Relaxed structures from a DFT study of O2 adsorbed on a free sheet of graphene

They can include metastable forms and reference structures, such as a clean host or a free molecule. Learned potentials proposed many of the starting structures, and made any amorphous part.

A slab (C50O2, net moment 2 μB), relaxed in r2SCAN+rVV10 with the first atom held:
52
Lattice="12.2736 0 0 -6.1368 10.6293 0 0 0 17" pbc="T T F"
C 0 0 5.001
C 2.455 0 5
C 4.909 0 5
C 7.364 0 5.001
C 9.819 0 5.001
C 0 1.417 4.993
C 2.455 1.417 4.997
C 4.91 1.417 5
C 7.364 1.417 5
C 9.819 1.417 4.998
C -1.227 2.126 4.992
C 1.227 2.126 4.991
C 3.682 2.126 4.998
C 6.137 2.126 5
C 8.592 2.126 4.999
C -1.227 3.543 4.989
C 1.227 3.543 4.989
C 3.682 3.543 4.997
C 6.137 3.543 5
C 8.592 3.543 4.998
C -2.455 4.252 4.994
C 0 4.252 4.988
C 2.455 4.252 4.994
C 4.909 4.252 5
C 7.364 4.252 5
C -2.455 5.669 4.997
C 0 5.669 4.994
C 2.455 5.669 4.997
C 4.909 5.669 5
C 7.364 5.669 5
C -3.682 6.378 5
C -1.227 6.378 4.997
C 1.227 6.378 4.997
C 3.682 6.378 5
C 6.137 6.378 5.002
C -3.682 7.795 5.001
C -1.227 7.795 5
C 1.227 7.795 5
C 3.682 7.795 5.002
C 6.137 7.795 5.003
C -4.909 8.503 5.003
C -2.455 8.503 5.001
C 0 8.503 5
C 2.455 8.503 5.001
C 4.909 8.503 5.003
C -4.909 9.921 5.002
C -2.455 9.921 5.001
C 0 9.921 5.001
C 2.455 9.921 5.002
C 4.91 9.921 5.002
O 0.615 2.755 8.082
O -0.561 3.026 8.079

A slab (C50O2, net moment 2 μB), relaxed in r2SCAN+rVV10 with the first atom held:
52
Lattice="12.2736 0 0 -6.1368 10.6293 0 0 0 17" pbc="T T F"
C 0 0 5.001
C 2.455 0 5.005
C 4.909 0 5.008
C 7.364 0 5.008
C 9.819 0 5.004
C 0 1.417 4.994
C 2.455 1.417 5.001
C 4.909 1.417 5.008
C 7.364 1.417 5.007
C 9.819 1.417 5
C -1.227 2.126 4.992
C 1.227 2.126 4.994
C 3.682 2.126 5.005
C 6.137 2.126 5.008
C 8.591 2.126 5.003
C -1.227 3.543 4.989
C 1.227 3.543 4.992
C 3.682 3.543 5.004
C 6.137 3.543 5.008
C 8.592 3.543 5.002
C -2.455 4.251 4.997
C 0 4.252 4.989
C 2.455 4.252 5
C 4.909 4.252 5.007
C 7.364 4.252 5.006
C -2.454 5.669 5.001
C 0 5.669 4.997
C 2.455 5.669 5.003
C 4.91 5.669 5.007
C 7.364 5.669 5.007
C -3.682 6.377 5.006
C -1.227 6.377 5.001
C 1.227 6.377 5.002
C 3.682 6.377 5.006
C 6.137 6.377 5.008
C -3.682 7.795 5.007
C -1.227 7.795 5.006
C 1.227 7.795 5.006
C 3.682 7.795 5.007
C 6.137 7.795 5.007
C -4.909 8.503 5.007
C -2.455 8.503 5.007
C 0 8.503 5.007
C 2.455 8.503 5.007
C 4.909 8.503 5.006
C -4.909 9.92 5.005
C -2.455 9.921 5.007
C 0 9.92 5.008
C 2.455 9.92 5.007
C 4.91 9.921 5.004
O 0.152 2.592 8.069
O -0.429 3.649 8.099

A slab (C50O2, net moment 2 μB), relaxed in r2SCAN+rVV10 with the first atom held:
52
Lattice="12.2736 0 0 -6.1368 10.6293 0 0 0 17" pbc="T T F"
C 0 0 5.001
C 2.455 0 4.987
C 4.909 0 4.984
C 7.364 0 4.994
C 9.819 0 5
C 0 1.417 4.998
C 2.455 1.417 4.985
C 4.909 1.417 4.984
C 7.364 1.417 4.993
C 9.819 1.417 4.999
C -1.227 2.126 4.999
C 1.227 2.126 4.992
C 3.682 2.126 4.983
C 6.137 2.126 4.99
C 8.591 2.126 4.996
C -1.227 3.543 4.997
C 1.227 3.543 4.994
C 3.682 3.543 4.989
C 6.137 3.543 4.992
C 8.592 3.543 4.996
C -2.455 4.252 4.996
C 0 4.252 4.996
C 2.455 4.252 4.992
C 4.909 4.252 4.992
C 7.364 4.252 4.995
C -2.455 5.669 4.995
C 0 5.669 4.995
C 2.455 5.669 4.995
C 4.909 5.669 4.995
C 7.364 5.669 4.996
C -3.682 6.378 4.995
C -1.227 6.378 4.995
C 1.227 6.378 4.995
C 3.682 6.378 4.996
C 6.137 6.378 4.997
C -3.682 7.795 4.994
C -1.227 7.795 4.993
C 1.227 7.795 4.995
C 3.682 7.795 4.998
C 6.137 7.795 4.998
C -4.91 8.503 4.997
C -2.455 8.504 4.991
C 0 8.504 4.993
C 2.455 8.503 4.997
C 4.909 8.503 5
C -4.909 9.921 4.996
C -2.455 9.921 4.985
C 0 9.921 4.99
C 2.455 9.921 4.997
C 4.909 9.921 5.001
O 3.884 0.263 8.066
O 3.295 1.317 8.081

A slab (C50O2, net moment 2 μB), relaxed in r2SCAN+rVV10 with the first atom held:
52
Lattice="12.2736 0 0 -6.1368 10.6293 0 0 0 17" pbc="T T F"
C 0 0 5.001
C 2.455 0 4.999
C 4.909 0 4.996
C 7.364 0 4.995
C 9.819 0 4.998
C 0 1.417 5
C 2.455 1.417 4.999
C 4.91 1.417 4.998
C 7.364 1.417 4.998
C 9.819 1.417 4.999
C -1.227 2.126 4.999
C 1.227 2.126 4.999
C 3.682 2.126 4.999
C 6.137 2.126 4.998
C 8.592 2.126 4.999
C -1.227 3.543 4.996
C 1.227 3.543 4.995
C 3.682 3.543 4.998
C 6.137 3.543 4.999
C 8.592 3.543 4.998
C -2.455 4.252 4.996
C 0 4.252 4.993
C 2.455 4.252 4.995
C 4.91 4.252 4.998
C 7.364 4.252 4.999
C -2.454 5.669 4.994
C 0 5.669 4.986
C 2.455 5.669 4.991
C 4.909 5.669 4.998
C 7.364 5.669 4.999
C -3.682 6.378 4.997
C -1.227 6.378 4.987
C 1.227 6.378 4.984
C 3.682 6.378 4.995
C 6.137 6.378 4.999
C -3.682 7.795 4.997
C -1.227 7.795 4.987
C 1.227 7.795 4.984
C 3.682 7.795 4.995
C 6.137 7.795 5
C -4.909 8.503 5
C -2.455 8.503 4.994
C 0 8.503 4.986
C 2.455 8.503 4.991
C 4.909 8.503 4.999
C -4.909 9.921 5
C -2.455 9.921 4.996
C 0 9.921 4.992
C 2.455 9.921 4.995
C 4.909 9.921 5
O -0.389 7.104 8.069
O 0.817 7.068 8.086
